Relaxed structures: bilayer NbTe2I2

The layers stand free in vacuum.

The bilayer (8 I, 4 Nb and 8 Te atoms), relaxed in r2SCAN+rVV10:
20
Lattice="7.2881 0 0 -3.644 6.3351 0 0 0 27" pbc="T T F"
Te 7.163 0 7.518
I 4.909 2.661 8.254
I 1.265 3.674 8.254
Te 2.085 0 8.986
Nb -0.083 1.547 9.908
Nb 3.561 4.788 9.908
Te 5.031 0 10.828
I 2.224 2.667 11.554
I -1.42 3.669 11.554
Te 7.231 0 12.307
Te 2.944 0 14.693
I 0.664 2.667 15.446
I 4.308 3.669 15.446
Te 5.145 0 16.172
Nb 2.97 1.547 17.092
Nb -0.674 4.788 17.092
Te 0.802 0 18.014
I 5.266 2.661 18.746
I 1.622 3.674 18.746
Te 3.012 0 19.482

One layer alone (4 I, 2 Nb and 4 Te atoms), relaxed in r2SCAN+rVV10:
10
Lattice="7.2881 0 0 -3.644 6.3351 0 0 0 27" pbc="T T F"
Te 2.925 0 14.703
I 0.672 2.66 15.442
I 4.316 3.675 15.442
Te 5.138 0 16.165
Nb 2.971 1.547 17.093
Nb -0.673 4.788 17.093
Te 0.803 0 18.02
I 5.269 2.66 18.744
I 1.625 3.675 18.744
Te 3.015 0 19.482
